Relaxed structures from a DFT study of As substituting for Si at the Σ5 (310)[001] symmetric tilt grain boundary in fluorite NiSi2

They can include metastable forms and reference structures, such as a clean host or a free molecule. Learned potentials proposed many of the starting structures, and made any amorphous part.

A slab (56 Ni and 112 Si atoms), relaxed in r2SCAN with the first 26 atoms held:
168
Lattice="5.3861 8.5162 0 -5.3861 8.5162 0 0 0 37.64" pbc="T T F"
Ni -0.23 6.217 18.13
Ni -0.23 14.733 18.13
Si -4.056 10.479 18.212
Si 1.33 10.479 18.212
Si -1.439 10.577 18.234
Si 3.947 10.577 18.234
Si -1.525 4.531 19.101
Si -1.525 13.046 19.101
Si 1.354 4.805 19.171
Ni -2.628 8.946 19.198
Ni 2.758 8.946 19.198
Si 1.354 13.321 19.171
Ni -4.043 7.02 19.839
Si -1.496 6.996 19.829
Ni 1.343 7.019 19.839
Si 3.89 6.996 19.829
Si 0.082 2.97 19.974
Si 0.082 11.487 19.974
Ni -2.606 5.163 21.07
Ni 2.78 5.162 21.07
Si -3.947 8.991 21.174
Si 1.439 8.991 21.174
Si -1.452 9.127 21.224
Si 3.934 9.127 21.224
Ni 0.034 2.175 22.011
Ni 0.034 10.691 22.011
Si 2.579 12.758 6.552
Si 2.305 6.887 7.225
Si 1.472 2.667 7.284
Si 0.953 11.271 7.342
Si -1.458 11.318 7.428
Si -0.902 3.355 7.662
Si 0.951 5.013 8.131
Si 1.017 13.636 8.092
Ni -0.034 1.173 8.173
Ni -0.225 9.543 8.206
Si 3.924 7.869 8.809
Si -4.056 7.946 8.872
Si -1.614 7.868 8.926
Si 1.137 7.889 8.982
Ni 2.546 12.098 9.014
Ni -2.815 12.145 9.099
Si 1.226 10.384 9.746
Si 3.892 10.401 9.736
Si -1.49 10.432 9.823
Si -4.135 10.451 9.831
Ni -0.022 14.769 9.759
Ni -0.201 6.204 9.859
Si -1.52 4.508 10.614
Si 1.179 4.524 10.64
Si 1.235 13.026 10.622
Si -1.41 13.076 10.572
Ni 2.573 8.74 10.674
Ni -2.831 8.808 10.775
Si 3.936 7.046 11.379
Si 1.203 7.051 11.443
Ni -0.15 2.784 11.494
Si -4.174 7.083 11.465
Si -1.51 7.072 11.473
Ni -0.085 11.299 11.484
Ni 2.572 5.389 12.33
Si 1.239 9.608 12.335
Si 3.897 9.613 12.318
Ni -2.85 5.392 12.376
Si -4.199 9.63 12.38
Si -1.451 9.646 12.363
Si -1.494 3.679 13.134
Si 1.229 3.672 13.143
Si -1.474 12.187 13.114
Ni -0.129 7.92 13.175
Si 1.226 12.181 13.161
Ni -0.171 16.426 13.166
Si 1.227 6.247 14.018
Si 3.876 6.247 14.029
Si -1.497 6.253 14.026
Ni -2.814 10.507 14.044
Ni 2.577 10.496 14.034
Si 1.195 14.769 14.026
Ni -0.129 4.535 14.798
Ni -0.147 13.044 14.806
Si -4.188 8.801 14.856
Si -1.466 8.805 14.879
Si 1.212 8.802 14.867
Si 3.912 8.794 14.88
Si -1.454 2.854 15.694
Si 1.215 2.865 15.703
Ni -2.862 7.142 15.723
Ni 2.522 7.136 15.739
Si -1.465 11.371 15.706
Si 1.212 11.376 15.693
Ni -0.095 1.15 16.542
Si -1.499 5.409 16.48
Si 1.182 5.405 16.523
Ni -0.095 9.669 16.545
Si -1.504 13.921 16.488
Si 1.18 13.922 16.517
Ni -2.834 12.256 17.342
Ni 2.556 12.256 17.328
Si -1.474 7.996 17.392
Si 3.915 7.997 17.393
Si -4.135 7.94 17.601
Si 1.249 7.939 17.602
Si -4.003 6.656 22.082
Si 1.384 6.657 22.082
Si -1.302 6.674 22.176
Si 4.084 6.675 22.176
Si -1.335 3.991 22.71
Si 1.43 3.996 22.71
Si -1.335 12.507 22.71
Si 1.43 12.513 22.71
Ni -2.645 8.306 23.073
Ni 2.741 8.306 23.074
Ni 0.05 5.702 23.704
Si -4.003 10.02 23.745
Si 1.383 10.02 23.746
Ni 0.05 14.218 23.704
Si -1.295 10.024 23.768
Si 4.091 10.024 23.769
Si -4.013 7.399 24.64
Si 1.373 7.399 24.641
Ni -2.651 11.718 24.561
Ni 2.735 11.719 24.561
Si -1.278 7.412 24.668
Si 4.108 7.412 24.668
Ni 0.055 0.622 25.442
Si 1.383 4.849 25.397
Si -1.289 4.851 25.392
Ni 0.054 9.138 25.442
Si -1.289 13.367 25.392
Si 1.383 13.365 25.398
Si -1.313 2.313 26.279
Si 1.408 2.313 26.28
Ni -2.649 6.515 26.289
Ni 2.738 6.515 26.29
Si -1.313 10.829 26.279
Si 1.408 10.829 26.279
Ni 0.045 3.987 27.086
Si -3.962 8.263 27.103
Si -1.328 8.264 27.104
Si 1.424 8.263 27.103
Si 4.058 8.264 27.103
Ni 0.045 12.503 27.087
Ni -2.642 9.939 27.924
Ni 2.744 9.939 27.924
Si -1.292 5.668 27.982
Si 1.384 5.667 27.982
Si -1.292 14.184 27.983
Si 1.383 14.183 27.982
Ni 0.045 7.408 28.638
Ni 0.045 15.924 28.638
Si -1.333 3.154 28.884
Si 1.427 3.151 28.878
Si -1.333 11.67 28.884
Si 1.427 11.667 28.878
Ni -2.648 4.888 29.618
Ni 2.738 4.888 29.619
Si -3.996 9.031 29.714
Si -1.295 9.033 29.721
Si 1.39 9.031 29.714
Si 4.091 9.032 29.72
Ni 0.049 2.18 30.315
Ni 0.049 10.696 30.316
Si -1.156 6.486 30.467
Si 1.247 6.484 30.468
Si -1.156 15.002 30.468
Si 1.248 15 30.468
Ni -2.648 7.995 31.139
Ni 2.738 7.995 31.139

A slab (1 As, 56 Ni and 111 Si atoms), relaxed in r2SCAN with the first 26 atoms held:
168
Lattice="5.3861 8.5162 0 -5.3861 8.5162 0 0 0 37.64" pbc="T T F"
Ni -0.23 6.217 18.13
Ni -0.23 14.733 18.13
Si -4.056 10.479 18.212
Si 1.33 10.479 18.212
Si -1.439 10.577 18.234
Si 3.947 10.577 18.234
Si -1.525 4.531 19.101
Si -1.525 13.046 19.101
Si 1.354 4.805 19.171
Ni -2.628 8.946 19.198
Ni 2.758 8.946 19.198
Si 1.354 13.321 19.171
Ni -4.043 7.02 19.839
Si -1.496 6.996 19.829
Ni 1.343 7.019 19.839
Si 3.89 6.996 19.829
Si 0.082 2.97 19.974
Si 0.082 11.487 19.974
Ni -2.606 5.163 21.07
Ni 2.78 5.162 21.07
Si -3.947 8.991 21.174
Si 1.439 8.991 21.174
Si -1.452 9.127 21.224
Si 3.934 9.127 21.224
Ni 0.034 2.175 22.011
Ni 0.034 10.691 22.011
As 2.554 4.203 6.521
Si 2.537 12.701 6.482
Si 1.243 2.408 7.318
Si 1.301 10.888 7.261
Si -1.001 3.167 7.627
Si -0.936 11.677 7.691
Si 0.748 4.897 8.096
Si 0.834 13.403 8.058
Ni -0.116 0.95 8.21
Ni -0.113 9.494 8.218
Si 3.778 7.841 8.893
Si -4.028 7.852 8.916
Si -1.597 7.86 8.907
Si 1.351 7.867 8.92
Ni -2.85 12.041 8.982
Ni 2.552 12.023 8.994
Ni -0.076 14.719 9.741
Ni -0.082 6.222 9.765
Si -4.166 10.364 9.831
Si -1.474 10.366 9.803
Si 1.227 10.367 9.835
Si 3.926 10.358 9.796
Si -1.47 4.521 10.545
Si -1.471 13.038 10.55
Si 1.23 4.487 10.603
Si 1.228 12.988 10.593
Ni -2.822 8.777 10.784
Ni 2.576 8.77 10.783
Si 3.941 7.04 11.401
Si -4.187 7.051 11.437
Si -1.455 7.051 11.412
Ni -0.115 2.79 11.497
Si 1.205 7.059 11.451
Ni -0.128 11.298 11.502
Ni -2.822 5.38 12.313
Ni 2.569 5.38 12.318
Si -4.178 9.619 12.389
Si -1.468 9.632 12.38
Si 1.21 9.616 12.381
Si 3.926 9.636 12.37
Si -1.481 3.674 13.122
Si -1.484 12.186 13.13
Si 1.233 12.185 13.146
Si 1.236 3.669 13.153
Ni -0.148 7.906 13.178
Ni -0.147 16.419 13.172
Si -1.507 6.241 14.02
Si 1.222 6.24 14.006
Si 3.881 6.243 14.021
Si 1.222 14.756 14.004
Ni -2.815 10.506 14.061
Ni 2.574 10.508 14.051
Ni -0.133 4.531 14.8
Ni -0.131 13.048 14.8
Si -4.181 8.795 14.867
Si -1.472 8.793 14.884
Si 1.208 8.798 14.867
Si 3.914 8.793 14.879
Si -1.455 2.857 15.702
Si 1.209 2.862 15.709
Ni -2.864 7.131 15.726
Ni 2.522 7.132 15.727
Si -1.453 11.374 15.704
Si 1.212 11.378 15.705
Ni -0.098 1.146 16.544
Si -1.498 5.407 16.483
Si 1.18 5.405 16.519
Ni -0.096 9.664 16.545
Si -1.498 13.924 16.483
Si 1.181 13.92 16.52
Ni -2.83 12.259 17.336
Ni 2.556 12.258 17.336
Si -1.475 7.993 17.392
Si 3.911 7.992 17.392
Si -4.135 7.937 17.601
Si 1.251 7.937 17.601
Si -4.003 6.657 22.082
Si 1.383 6.657 22.082
Si -1.303 6.675 22.176
Si 4.083 6.675 22.176
Si -1.335 3.992 22.71
Si 1.429 3.997 22.71
Si -1.335 12.508 22.71
Si 1.429 12.513 22.709
Ni -2.645 8.307 23.073
Ni 2.741 8.307 23.074
Ni 0.05 5.703 23.704
Si -4.003 10.021 23.745
Si 1.383 10.021 23.745
Ni 0.05 14.219 23.704
Si -1.296 10.025 23.768
Si 4.09 10.025 23.768
Si -4.013 7.4 24.64
Si 1.373 7.4 24.64
Ni -2.651 11.72 24.56
Ni 2.735 11.72 24.56
Si -1.278 7.413 24.668
Si 4.108 7.413 24.668
Ni 0.054 0.623 25.442
Si 1.382 4.85 25.397
Si -1.29 4.852 25.392
Ni 0.054 9.139 25.442
Si -1.289 13.368 25.392
Si 1.382 13.366 25.397
Si -1.313 2.314 26.279
Si 1.408 2.314 26.279
Ni -2.649 6.516 26.289
Ni 2.737 6.516 26.289
Si -1.313 10.83 26.279
Si 1.408 10.83 26.279
Ni 0.044 3.988 27.086
Si -3.963 8.264 27.102
Si -1.328 8.265 27.103
Si 1.424 8.265 27.102
Si 4.058 8.265 27.103
Ni 0.045 12.504 27.086
Ni -2.643 9.94 27.924
Ni 2.744 9.94 27.924
Si -1.293 5.669 27.982
Si 1.383 5.668 27.982
Si -1.293 14.185 27.982
Si 1.383 14.184 27.982
Ni 0.045 7.409 28.637
Ni 0.045 15.925 28.637
Si -1.333 3.155 28.884
Si 1.426 3.152 28.878
Si -1.333 11.671 28.883
Si 1.426 11.668 28.878
Ni -2.649 4.889 29.618
Ni 2.737 4.889 29.618
Si -3.996 9.031 29.714
Si -1.296 9.033 29.72
Si 1.39 9.032 29.714
Si 4.091 9.034 29.72
Ni 0.049 2.18 30.315
Ni 0.049 10.697 30.315
Si -1.156 6.487 30.467
Si 1.248 6.485 30.468
Si -1.157 15.003 30.467
Si 1.246 15.001 30.468
Ni -2.648 7.995 31.139
Ni 2.738 7.996 31.139
